Relaxed structures: I41md NbAs(001) on P41212 TeO2(100)

6 cells of NbAs(001) on 2 of TeO2(100), with [1-10] along [010]; the film is strained by +3.7% and −2.2% in the plane and −0.5% along its normal. The learned potential PET-MAD placed the film on the substrate, for up to three pairs of terminations. DFT then relaxed up to 6 Å on each side of the interface, with the rest of the substrate held and the rest of the film rigid, and the same atoms of each slab alone.

The interface (24 As, 24 Nb, 64 O and 32 Te atoms), relaxed in r2SCAN+rVV10:
144
Lattice="4.7759 0 0 0 15.2001 0 0 0 44.8" pbc="T T F"
Te 4.676 7.51 7.224
Te 4.676 15.11 7.224
O 3.181 6.397 7.399
O 3.181 13.997 7.399
O 4.06 1.507 7.962
O 4.06 9.107 7.962
O 1.652 4.142 8.195
O 1.652 11.742 8.195
O 0.884 6.99 8.783
O 0.884 14.59 8.783
Te 2.242 5.553 9.181
Te 2.242 13.153 9.181
Te 2.477 2.028 9.434
Te 2.477 9.628 9.434
O 3.623 3.411 10.017
O 3.623 11.011 10.017
O 3.119 0.584 10.523
O 3.119 8.184 10.523
O 0.723 5.252 10.616
O 0.723 12.852 10.616
O 1.242 2.409 11.079
O 1.242 10.009 11.079
Te 0.116 3.823 11.683
Te 0.116 11.423 11.683
Te 4.643 0.014 11.844
Te 4.643 7.615 11.844
O 3.517 6.19 12.394
O 3.517 13.79 12.394
O 1.731 4.289 12.944
O 1.731 11.889 12.944
O 4.119 1.411 13.021
O 4.119 9.011 13.021
O 1.155 7.111 13.52
O 1.155 14.711 13.52
Te 2.279 5.7 14.067
Te 2.279 13.3 14.067
Te 2.497 1.9 14.286
Te 2.497 9.5 14.286
O 3.62 3.311 14.833
O 3.62 10.911 14.833
O 0.656 5.211 15.332
O 0.656 12.811 15.332
O 3.044 0.489 15.409
O 3.044 8.089 15.409
O 1.233 2.389 15.908
O 1.233 9.989 15.908
Te 0.109 3.8 16.455
Te 0.109 11.4 16.455
Te 4.667 0 16.674
Te 4.667 7.6 16.674
O 3.543 6.189 17.221
O 3.543 13.789 17.221
O 1.731 4.289 17.72
O 1.731 11.889 17.72
O 4.119 1.411 17.797
O 4.119 9.011 17.797
O 1.155 7.111 18.296
O 1.155 14.711 18.296
Te 2.279 5.7 18.843
Te 2.279 13.3 18.843
Te 2.497 1.9 19.062
Te 2.497 9.5 19.062
O 3.62 3.311 19.609
O 3.62 10.911 19.609
O 0.656 5.211 20.108
O 0.656 12.811 20.108
O 3.044 0.489 20.185
O 3.044 8.089 20.185
O 1.213 2.364 20.695
O 1.235 9.977 20.747
Te 0.082 3.788 21.235
Te 0.092 11.412 21.23
Te 0.007 0.128 21.477
Te 4.734 7.646 21.554
O 3.668 13.772 22.009
O 3.66 6.152 22.113
O 1.662 4.323 22.489
O 1.606 11.981 22.563
O 4.131 1.409 22.653
O 4.094 8.975 22.779
O 1.28 7.186 23.007
O 1.258 14.813 22.992
Te 2.431 13.392 23.463
Te 2.338 5.674 23.559
O 3.861 3.753 23.994
O 3.78 11.428 23.991
Te 3.062 9.774 24.304
Te 3.549 2.11 24.718
O 4.287 9.335 25.7
O 0.361 1.972 25.809
Te 0.074 5.671 25.803
Te 0.177 13.282 25.874
O 2.674 3.072 26.382
O 2.311 7.838 26.482
O 2.235 10.637 26.545
O 2.546 0.407 26.654
Nb 1.433 1.798 27.525
Nb 3.316 9.135 27.484
Nb 3.555 4.213 27.814
Nb 1.351 11.745 27.817
Nb 1.327 6.851 27.899
Nb 3.568 14.513 27.87
As 1.189 4.285 28.84
As 0.982 9.315 28.824
As 3.816 1.772 28.859
As 3.685 6.729 28.898
As 3.694 11.912 28.855
As 1.201 14.388 28.898
Nb 2.482 0.475 30.78
Nb 0.07 3.012 30.831
Nb 2.429 5.519 30.819
Nb 0.03 8.063 30.845
Nb 2.383 10.597 30.753
Nb 0.038 13.143 30.816
As 0.085 0.483 31.78
As 2.457 2.996 31.775
As 0.044 5.529 31.789
As 2.414 8.067 31.77
As 0.008 10.593 31.769
As 2.428 13.129 31.771
Nb 3.625 1.731 33.731
Nb 1.237 4.264 33.731
Nb 3.625 6.798 33.731
Nb 1.237 9.331 33.731
Nb 3.625 11.865 33.731
Nb 1.237 14.398 33.731
As 1.238 1.732 34.701
As 3.625 4.265 34.701
As 1.238 6.799 34.701
As 3.625 9.332 34.701
As 1.238 11.865 34.701
As 3.625 14.399 34.701
Nb 0.041 0.468 36.688
Nb 2.429 3.001 36.688
Nb 0.041 5.534 36.688
Nb 2.429 8.068 36.688
Nb 0.041 10.601 36.688
Nb 2.429 13.134 36.688
As 2.428 0.468 37.622
As 0.04 3.001 37.622
As 2.428 5.535 37.622
As 0.04 8.068 37.622
As 2.428 10.601 37.622
As 0.04 13.135 37.622

The strained slab of I41md NbAs(001) alone (24 As and 24 Nb atoms), relaxed in r2SCAN+rVV10:
48
Lattice="4.7759 0 0 0 15.2001 0 0 0 22.4" pbc="T T F"
Nb 1.196 1.524 6.337
Nb 3.634 4.348 6.338
Nb 1.196 6.591 6.338
Nb 3.634 9.415 6.338
Nb 1.196 11.658 6.337
Nb 3.634 14.481 6.337
As 3.586 1.778 7.091
As 1.244 4.093 7.09
As 3.586 6.845 7.09
As 1.244 9.161 7.09
As 3.586 11.912 7.09
As 1.244 14.228 7.09
Nb 2.415 0.403 9.059
Nb 0.027 2.936 9.088
Nb 2.415 5.47 9.059
Nb 0.027 8.003 9.088
Nb 2.416 10.536 9.059
Nb 0.027 13.069 9.088
As 0.027 0.403 10.037
As 2.415 2.936 10.05
As 0.027 5.47 10.037
As 2.415 8.003 10.05
As 0.027 10.536 10.037
As 2.415 13.07 10.05
Nb 3.609 1.669 11.996
Nb 1.221 4.203 11.996
Nb 3.609 6.736 11.996
Nb 1.221 9.269 11.996
Nb 3.609 11.803 11.996
Nb 1.221 14.336 11.996
As 1.222 1.67 12.966
As 3.61 4.203 12.966
As 1.222 6.737 12.966
As 3.61 9.27 12.966
As 1.222 11.803 12.966
As 3.61 14.337 12.966
Nb 0.025 0.406 14.953
Nb 2.413 2.939 14.953
Nb 0.025 5.472 14.953
Nb 2.413 8.006 14.953
Nb 0.025 10.539 14.953
Nb 2.413 13.072 14.953
As 2.412 0.406 15.887
As 0.024 2.939 15.887
As 2.412 5.473 15.887
As 0.024 8.006 15.887
As 2.412 10.54 15.887
As 0.024 13.073 15.887
